Relaxed surfaces of AgCuSnTe3 (P21/m)

Miller indices refer to the conventional cell with roughly a = 8.4 Å, b = 4.4 Å, c = 8.8 Å, beta = 91.2°. A slab's termination, or an adsorbate's site, needn't be the most stable one. Unless it was free, the lattice is the bulk crystal's, which may come from another functional.

A (001) slab (2 Ag, 2 Cu, 2 Sn and 6 Te atoms), relaxed in r2SCAN+rVV10:
12
Lattice="4.2945 0 0 0 8.3003 0 0 0 20.3436" pbc="T T F"
Te 1.074 1.169 7.301
Te 1.074 5.563 7.278
Sn 3.221 3.51 7.703
Ag 3.221 7.603 7.666
Cu 1.074 4.87 9.875
Te 1.074 1.965 10.002
Te 3.221 6.335 10.341
Cu 3.221 3.43 10.468
Sn 1.074 4.79 12.641
Ag 1.074 0.698 12.678
Te 3.221 7.132 13.043
Te 3.221 2.738 13.065

A (001) slab with CO2H added as an adsorbate (4 Ag, 1 C, 4 Cu, 1 H, 2 O, 4 Sn and 12 Te atoms), relaxed in r2SCAN+rVV10 with the first 12 atoms held:
28
Lattice="-8.5891 0 0 -4.2945 -8.3003 0 0 0 20.3436" pbc="T T F"
Te -7.515 -2.738 6.028
Te -3.221 -2.738 6.028
Te -11.81 -7.132 6.051
Te -7.515 -7.132 6.051
Ag -5.368 -0.698 6.416
Ag -1.074 -0.698 6.416
Sn -9.663 -4.79 6.453
Sn -5.368 -4.79 6.453
Cu -7.515 -3.43 8.625
Cu -3.221 -3.43 8.625
Te -5.368 -1.965 9.091
Te -1.074 -1.965 9.091
Te -11.816 -6.268 8.779
Te -7.527 -6.31 8.762
Cu -9.663 -4.809 9.199
Cu -5.379 -4.815 9.198
Sn -7.507 -3.442 11.433
Ag -11.797 -7.537 11.48
Ag -7.517 -7.498 11.528
Te -9.669 -5.519 11.759
Te -5.346 -5.506 11.763
Te -5.347 -1.129 11.779
Te -1.085 -1.1 11.779
Sn -3.221 -3.376 12.111
C -3.358 -3.138 14.365
O -4.03 -2.288 14.898
O -2.612 -4.013 15.08
H -2.752 -3.797 16.022

A (001) slab with CO2H added as an adsorbate (4 Ag, 1 C, 4 Cu, 1 H, 2 O, 4 Sn and 12 Te atoms), relaxed in r2SCAN+rVV10 with the first 12 atoms held:
28
Lattice="-8.5891 0 0 -4.2945 -8.3003 0 0 0 20.3436" pbc="T T F"
Te -7.515 -2.738 6.028
Te -3.221 -2.738 6.028
Te -11.81 -7.132 6.051
Te -7.515 -7.132 6.051
Ag -5.368 -0.698 6.416
Ag -1.074 -0.698 6.416
Sn -9.663 -4.79 6.453
Sn -5.368 -4.79 6.453
Cu -7.515 -3.43 8.625
Cu -3.221 -3.43 8.625
Te -5.368 -1.965 9.091
Te -1.074 -1.965 9.091
Te -7.526 -6.237 8.772
Te -3.272 -6.218 8.807
Cu -9.661 -4.747 9.197
Cu -5.402 -4.728 9.212
Ag -7.497 -7.474 11.52
Ag -11.827 -7.358 11.51
Te -5.379 -5.46 11.745
Te -5.381 -0.972 11.712
Te -9.537 -5.338 11.784
Te -0.976 -1.11 11.793
Sn -3.246 -3.349 11.865
Sn -8.041 -3.284 13.167
O -3.192 -3.35 14.096
O -9.623 -3.235 14.779
C -2.276 -3.301 14.955
H -2.611 -3.314 16.005

A (001) slab with CO2H added as an adsorbate (4 Ag, 1 C, 4 Cu, 1 H, 2 O, 4 Sn and 12 Te atoms), relaxed in r2SCAN+rVV10 with the first 12 atoms held:
28
Lattice="-8.5891 0 0 -4.2945 -8.3003 0 0 0 20.3436" pbc="T T F"
Te -7.515 -2.738 6.028
Te -3.221 -2.738 6.028
Te -11.81 -7.132 6.051
Te -7.515 -7.132 6.051
Ag -5.368 -0.698 6.416
Ag -1.074 -0.698 6.416
Sn -9.663 -4.79 6.453
Sn -5.368 -4.79 6.453
Cu -7.515 -3.43 8.625
Cu -3.221 -3.43 8.625
Te -5.368 -1.965 9.091
Te -1.074 -1.965 9.091
Te -7.515 -6.302 8.762
Te -11.81 -6.248 8.777
Cu -9.656 -4.798 9.205
Cu -5.375 -4.798 9.205
Sn -7.515 -3.42 11.423
Ag -11.81 -7.485 11.496
Ag -7.515 -7.487 11.522
Te -9.656 -5.494 11.757
Te -5.375 -5.494 11.757
Te -5.379 -1.068 11.755
Te -1.063 -1.068 11.755
Sn -3.221 -3.362 12.317
O -3.221 -4.221 14.397
O -3.221 -2.016 14.357
C -3.221 -3.096 14.985
H -3.221 -3.092 16.085

A (001) slab with CO2H added as an adsorbate (4 Ag, 1 C, 4 Cu, 1 H, 2 O, 4 Sn and 12 Te atoms), relaxed in HSE06+D4 with the first 12 atoms held:
28
Lattice="-8.5891 0 0 -4.2945 -8.3003 0 0 0 20.3436" pbc="T T F"
Te -7.515 -2.738 6.028
Te -3.221 -2.738 6.028
Te -11.81 -7.132 6.051
Te -7.515 -7.132 6.051
Ag -5.368 -0.698 6.416
Ag -1.074 -0.698 6.416
Sn -9.663 -4.79 6.453
Sn -5.368 -4.79 6.453
Cu -7.515 -3.43 8.625
Cu -3.221 -3.43 8.625
Te -5.368 -1.965 9.091
Te -1.074 -1.965 9.091
Te -11.813 -6.28 8.732
Te -7.523 -6.307 8.717
Cu -9.663 -4.826 9.228
Cu -5.374 -4.832 9.228
Ag -11.794 -7.595 11.425
Sn -7.503 -3.493 11.438
Ag -7.514 -7.556 11.474
Te -9.659 -5.561 11.74
Te -5.352 -5.554 11.747
Te -5.341 -1.174 11.74
Te -1.086 -1.152 11.737
Sn -3.218 -3.442 12.024
C -3.345 -3.214 14.277
O -4.002 -2.355 14.805
O -2.617 -4.09 14.992
H -2.752 -3.877 15.93
